Relaxed structures: P4/mmm MnPt(001) on P42/nmc Zn3P2(001)

4 cells of MnPt(001) on 1 of Zn3P2(001), with [1-10] along [100]; the film is strained by +0.1% and +0.1% in the plane and −0.1% along its normal. The learned potential PET-MAD placed the film on the substrate, for up to three pairs of terminations. DFT then relaxed up to 6 Å on each side of the interface, with the rest of the substrate held and the rest of the film rigid, and the same atoms of each slab alone.

The interface (32 Mn, 32 P, 32 Pt and 48 Zn atoms), relaxed in r2SCAN+rVV10:
144
Lattice="7.9961 0 0 0 7.9961 0 0 0 50.4" pbc="T T F"
P 7.993 0.004 7.119
P 7.992 4 7.254
Zn 7.965 1.978 8.248
Zn 7.981 6.024 8.249
Zn 1.621 0.005 8.893
Zn 6.363 0.002 8.9
Zn 1.565 3.997 9.097
Zn 6.416 4 9.101
P 2.014 1.952 10.147
P 2.012 6.046 10.141
P 5.978 1.953 10.153
P 5.979 6.045 10.152
Zn 0.001 2.228 11.448
Zn 3.992 2.251 11.377
Zn 3.991 5.737 11.369
Zn 0.004 5.765 11.446
Zn 1.975 7.991 11.814
Zn 6.022 7.989 11.816
P 3.998 0 12.916
P 3.998 3.998 12.931
P 0 0 13.007
P 0 3.998 13.022
Zn 2.025 3.998 14.139
Zn 5.971 3.998 14.139
Zn 3.998 1.739 14.488
Zn 3.998 6.257 14.488
Zn 0 1.738 14.589
Zn 0 6.259 14.589
P 2.03 2.03 15.795
P 5.967 2.03 15.795
P 2.03 5.967 15.795
P 5.967 5.967 15.795
Zn 1.738 0 17.002
Zn 6.259 0 17.002
Zn 1.739 3.998 17.103
Zn 6.257 3.998 17.103
Zn 3.998 2.025 17.451
Zn 3.998 5.971 17.451
P 0 0 18.584
P 3.998 0 18.569
P 0 3.998 18.675
P 3.998 3.998 18.66
Zn 0 1.973 19.793
Zn 0 6.023 19.793
Zn 2.259 0 20.141
Zn 5.737 0 20.141
Zn 2.261 3.998 20.242
Zn 5.736 3.998 20.242
P 1.969 1.969 21.449
P 6.028 1.969 21.449
P 1.969 6.028 21.449
P 6.028 6.028 21.449
Zn 3.998 2.261 22.655
Zn 3.998 5.736 22.655
Zn 0 2.259 22.756
Zn 0 5.737 22.756
Zn 1.973 0 23.105
Zn 6.023 0 23.105
P 3.998 0 24.222
P 0 7.987 24.235
P 0.003 3.996 24.286
P 4.001 3.995 24.27
Zn 2.008 3.971 25.458
Zn 5.995 3.972 25.457
Zn 0.002 1.783 25.702
Zn 0.001 6.197 25.712
Zn 3.999 6.248 25.816
Zn 4 1.641 25.901
P 1.932 1.988 27.034
P 6.067 1.989 27.033
P 1.942 5.981 27.027
P 6.056 5.982 27.027
Zn 1.845 3.98 28.484
Zn 6.154 3.98 28.483
Zn 1.852 7.966 28.506
Zn 6.148 7.967 28.506
Zn 0.001 1.972 28.712
Zn 0.001 5.955 28.705
P 3.999 1.948 29.34
P 3.999 5.937 29.332
Mn 1.976 1.959 30.648
Mn 6.022 1.958 30.648
Mn 3.999 3.949 30.609
Mn 0.001 3.958 30.596
Mn 1.977 5.947 30.647
Mn 6.021 5.947 30.647
Mn 3.999 7.943 30.598
Mn 0.001 7.955 30.585
Pt 0.001 1.952 32.414
Pt 3.999 1.95 32.448
Pt 1.989 3.952 32.429
Pt 6.009 3.952 32.429
Pt 0.001 5.955 32.414
Pt 3.999 5.951 32.45
Pt 1.99 7.95 32.427
Pt 6.008 7.95 32.427
Mn 2.001 1.953 34.269
Mn 5.997 1.953 34.269
Mn 0.001 3.953 34.264
Mn 3.999 3.951 34.264
Mn 2.001 5.952 34.27
Mn 5.997 5.952 34.27
Mn 0.001 7.951 34.264
Mn 3.999 7.95 34.264
Pt 0.001 1.953 36.087
Pt 3.999 1.953 36.087
Pt 2 3.952 36.087
Pt 5.998 3.952 36.087
Pt 0.001 5.952 36.087
Pt 3.999 5.952 36.087
Pt 2 7.95 36.087
Pt 5.998 7.95 36.087
Mn 2 1.953 37.91
Mn 5.998 1.953 37.91
Mn 0.001 3.952 37.91
Mn 3.999 3.952 37.91
Mn 2 5.952 37.91
Mn 5.998 5.952 37.91
Mn 0.001 7.95 37.91
Mn 3.999 7.95 37.91
Pt 0.001 1.953 39.733
Pt 3.999 1.953 39.733
Pt 2 3.952 39.733
Pt 5.998 3.952 39.733
Pt 0.001 5.952 39.733
Pt 3.999 5.952 39.733
Pt 2 7.95 39.733
Pt 5.998 7.95 39.733
Mn 2 1.953 41.557
Mn 5.998 1.953 41.557
Mn 0.001 3.952 41.557
Mn 3.999 3.952 41.557
Mn 2 5.952 41.557
Mn 5.998 5.952 41.557
Mn 0.001 7.95 41.557
Mn 3.999 7.95 41.557
Pt 0.001 1.953 43.38
Pt 3.999 1.953 43.38
Pt 2 3.952 43.38
Pt 5.998 3.952 43.38
Pt 0.001 5.952 43.38
Pt 3.999 5.952 43.38
Pt 2 7.95 43.38
Pt 5.998 7.95 43.38

The strained slab of P4/mmm MnPt(001) alone (32 Mn and 32 Pt atoms), relaxed in r2SCAN+rVV10:
64
Lattice="7.9961 0 0 0 7.9961 0 0 0 25.92" pbc="T T F"
Mn 2.001 1.954 6.578
Mn 5.999 1.954 6.578
Mn 0.002 3.953 6.578
Mn 4 3.953 6.578
Mn 2.001 5.952 6.578
Mn 5.999 5.952 6.578
Mn 0.002 7.951 6.578
Mn 4 7.951 6.578
Pt 0.002 1.954 8.369
Pt 4 1.954 8.369
Pt 2.001 3.953 8.369
Pt 5.999 3.953 8.369
Pt 0.002 5.952 8.369
Pt 4 5.952 8.369
Pt 2.001 7.951 8.369
Pt 5.999 7.951 8.369
Mn 2.001 1.954 10.231
Mn 5.999 1.954 10.231
Mn 0.002 3.953 10.231
Mn 4 3.953 10.231
Mn 2.001 5.952 10.231
Mn 5.999 5.952 10.231
Mn 0.002 7.951 10.231
Mn 4 7.951 10.231
Pt 0.002 1.954 12.048
Pt 4 1.954 12.048
Pt 2.001 3.953 12.048
Pt 5.999 3.953 12.048
Pt 0.002 5.952 12.048
Pt 4 5.952 12.048
Pt 2.001 7.951 12.048
Pt 5.999 7.951 12.048
Mn 2.001 1.954 13.872
Mn 5.999 1.954 13.872
Mn 0.002 3.953 13.872
Mn 4 3.953 13.872
Mn 2.001 5.952 13.872
Mn 5.999 5.952 13.872
Mn 0.002 7.951 13.872
Mn 4 7.951 13.872
Pt 0.002 1.954 15.695
Pt 4 1.954 15.695
Pt 2.001 3.953 15.695
Pt 5.999 3.953 15.695
Pt 0.002 5.952 15.695
Pt 4 5.952 15.695
Pt 2.001 7.951 15.695
Pt 5.999 7.951 15.695
Mn 2.001 1.954 17.518
Mn 5.999 1.954 17.518
Mn 0.002 3.953 17.518
Mn 4 3.953 17.518
Mn 2.001 5.952 17.518
Mn 5.999 5.952 17.518
Mn 0.002 7.951 17.518
Mn 4 7.951 17.518
Pt 0.002 1.954 19.342
Pt 4 1.954 19.342
Pt 2.001 3.953 19.342
Pt 5.999 3.953 19.342
Pt 0.002 5.952 19.342
Pt 4 5.952 19.342
Pt 2.001 7.951 19.342
Pt 5.999 7.951 19.342

The interface (32 Mn, 32 P, 32 Pt and 48 Zn atoms), relaxed in r2SCAN+rVV10:
144
Lattice="7.9961 0 0 0 7.9961 0 0 0 50.4" pbc="T T F"
Zn 3.955 2.055 6.709
Zn 3.955 5.951 6.715
P 4.019 0.007 7.353
P 3.979 4.002 7.624
Zn 2.386 0.01 9.048
Zn 5.632 7.995 9.058
Zn 5.621 3.991 9.34
Zn 2.355 3.998 9.354
P 1.954 1.931 10.234
P 6.042 1.932 10.233
P 1.967 6.073 10.225
P 6.049 6.056 10.223
Zn 3.997 2.2 11.469
Zn -0.001 2.267 11.502
Zn 0.009 5.717 11.487
Zn 4.007 5.79 11.463
Zn 1.973 7.982 11.939
Zn 6.023 7.983 11.938
P 3.998 0 13.007
P 3.998 3.998 13.021
P 0 0 13.097
P 0 3.998 13.112
Zn 2.025 3.998 14.23
Zn 5.971 3.998 14.23
Zn 3.998 1.739 14.578
Zn 3.998 6.257 14.578
Zn 0 1.738 14.679
Zn 0 6.259 14.679
P 2.03 2.03 15.886
P 5.967 2.03 15.886
P 2.03 5.967 15.886
P 5.967 5.967 15.886
Zn 1.738 0 17.092
Zn 6.259 0 17.092
Zn 1.739 3.998 17.193
Zn 6.257 3.998 17.193
Zn 3.998 2.025 17.542
Zn 3.998 5.971 17.542
P 0 0 18.674
P 3.998 0 18.66
P 0 3.998 18.765
P 3.998 3.998 18.751
Zn 0 1.973 19.883
Zn 0 6.023 19.883
Zn 2.259 0 20.232
Zn 5.737 0 20.232
Zn 2.261 3.998 20.332
Zn 5.736 3.998 20.332
P 1.969 1.969 21.539
P 6.028 1.969 21.539
P 1.969 6.028 21.539
P 6.028 6.028 21.539
Zn 3.998 2.261 22.745
Zn 3.998 5.736 22.745
Zn 0 2.259 22.846
Zn 0 5.737 22.846
Zn 1.973 0 23.195
Zn 6.023 0 23.195
P 3.998 0 24.313
P 3.934 3.998 24.326
P 0.013 0 24.423
P 7.99 3.998 24.422
Zn 5.937 3.999 25.459
Zn 1.992 4 25.598
Zn 3.958 1.739 25.875
Zn 3.958 6.259 25.876
Zn 0.101 1.747 26.029
Zn 0.1 6.252 26.031
P 5.965 2.013 27.074
P 5.965 5.984 27.075
P 2.113 2.037 27.314
P 2.112 5.958 27.315
Zn 1.507 0 28.287
Zn 5.967 0 28.326
Zn 6.011 3.998 28.344
Zn 1.713 3.997 28.545
Zn 4.501 2.021 29.118
Zn 4.5 5.974 29.119
P 7.757 0.001 29.864
P 7.761 3.998 29.899
Mn 5.369 0.006 31.14
Mn 5.398 3.994 31.167
Mn 7.514 1.988 31.286
Mn 7.526 6.009 31.286
Mn 3.419 2.022 31.394
Mn 1.522 4.004 31.438
Mn 3.41 5.975 31.392
Mn 1.536 7.99 31.406
Pt 3.49 0 33.137
Pt 5.479 1.995 33.075
Pt 5.479 6.001 33.07
Pt 7.443 0 33.176
Pt 1.461 1.995 33.161
Pt 3.492 3.998 33.158
Pt 7.442 3.998 33.176
Pt 1.461 6.002 33.172
Mn 1.46 0.004 34.993
Mn 3.478 1.994 34.99
Mn 7.451 2.001 34.986
Mn 1.458 3.994 34.992
Mn 5.466 4 34.98
Mn 3.485 6.003 34.99
Mn 7.445 5.996 34.986
Mn 5.464 7.994 34.978
Pt 3.461 0 36.809
Pt 7.459 0 36.809
Pt 1.462 1.999 36.809
Pt 5.46 1.999 36.809
Pt 3.461 3.998 36.809
Pt 7.459 3.998 36.809
Pt 1.462 5.997 36.809
Pt 5.46 5.997 36.809
Mn 1.462 0 38.633
Mn 5.46 0 38.633
Mn 3.461 1.999 38.633
Mn 7.459 1.999 38.633
Mn 1.462 3.998 38.633
Mn 5.46 3.998 38.633
Mn 3.461 5.997 38.633
Mn 7.459 5.997 38.633
Pt 3.461 0 40.456
Pt 7.459 0 40.456
Pt 1.462 1.999 40.456
Pt 5.46 1.999 40.456
Pt 3.461 3.998 40.456
Pt 7.459 3.998 40.456
Pt 1.462 5.997 40.456
Pt 5.46 5.997 40.456
Mn 1.462 0 42.279
Mn 5.46 0 42.279
Mn 3.461 1.999 42.279
Mn 7.459 1.999 42.279
Mn 1.462 3.998 42.279
Mn 5.46 3.998 42.279
Mn 3.461 5.997 42.279
Mn 7.459 5.997 42.279
Pt 3.461 0 44.103
Pt 7.459 0 44.103
Pt 1.462 1.999 44.103
Pt 5.46 1.999 44.103
Pt 3.461 3.998 44.103
Pt 7.459 3.998 44.103
Pt 1.462 5.997 44.103
Pt 5.46 5.997 44.103
